Relaxed structures from a DFT study of the aqueous cleavage of the Si-O bond of Si(SiH3)3-OH (a cluster model of silicon) by HF; 3 further explicit waters

They can include metastable forms and fragments. Learned potentials proposed many of the starting structures.

The reactants' complex (1 F, 17 H, 4 O and 4 Si atoms, singlet), relaxed in B3LYP-D4 in a continuum of water:
26
pbc="F F F"
Si -0.106 2.831 1.37
Si -0.186 1.266 -0.379
Si -0.311 2.367 -2.456
Si -2.084 -0.104 -0.121
O 1.219 0.356 -0.267
F 0.184 -3.667 -0.465
O 1.303 -1.683 -1.965
O 0.007 -2.96 1.824
O 1.657 -0.9 2.125
H -1.348 3.647 1.356
H 1.063 3.739 1.224
H -0.003 2.139 2.683
H -0.353 1.387 -3.575
H -1.547 3.193 -2.508
H 0.863 3.258 -2.659
H -2.104 -1.18 -1.148
H -3.318 0.714 -0.271
H -2.106 -0.745 1.222
H 1.309 -0.401 -0.916
H 1.548 -0.397 1.281
H 0.931 -2.443 -1.465
H 2.196 -1.959 -2.222
H -0.893 -2.65 2.014
H 0.605 -2.168 1.977
H 1.38 -0.285 2.822
H 0.095 -3.355 0.517

The products' complex (1 F, 17 H, 4 O and 4 Si atoms, singlet), relaxed in B3LYP-D4 in a continuum of water:
26
pbc="F F F"
Si -0.129 0.476 2.12
Si -1.204 -1.381 1.146
Si -2.97 -0.814 -0.3
Si 0.286 -2.991 0.292
O 0.012 -0.187 -1.032
F -1.943 -2.143 2.438
O 2.735 0.229 -0.724
O -0.366 2.462 -1.366
O 2.233 2.934 -0.639
H 1.343 0.403 1.944
H -0.614 1.752 1.535
H -0.423 0.493 3.58
H -2.812 -1.472 -1.623
H -4.266 -1.257 0.285
H -3.037 0.656 -0.507
H 0.069 -4.292 0.983
H 0.079 -3.198 -1.165
H 1.697 -2.58 0.514
H -0.154 -0.628 -1.88
H -0.94 2.788 -0.656
H 2.985 -0.105 0.151
H 1.785 -0.02 -0.824
H -0.2 0.773 -1.191
H 0.549 2.739 -1.104
H 2.52 1.987 -0.663
H 2.768 3.379 -1.313

An intermediate (1 F, 17 H, 4 O and 4 Si atoms, singlet), relaxed in B3LYP-D4 in a continuum of water:
26
pbc="F F F"
Si -2.1 0.683 -0.348
Si -0.826 -1.232 0.138
Si -0.186 -2.669 -1.61
Si -0.594 -1.939 2.369
O 0.774 -0.258 0.126
F -2.448 -2.118 0.137
O 1.448 3.297 -0.451
O 1.332 1.298 -1.935
O 0.939 1.942 1.581
H -3.096 0.927 0.736
H -2.886 0.476 -1.599
H -1.337 1.949 -0.523
H 1.242 -2.531 -2.023
H -0.397 -4.102 -1.251
H -1.009 -2.421 -2.83
H -1.618 -1.29 3.24
H 0.736 -1.632 2.973
H -0.804 -3.41 2.506
H 0.887 1.05 1.117
H 1.559 -0.795 0.314
H 1.422 2.508 -1.163
H 1.239 2.81 0.47
H 2.185 1.051 -2.325
H 1.148 0.621 -1.211
H 0.712 3.904 -0.645
H 1.679 1.88 2.205
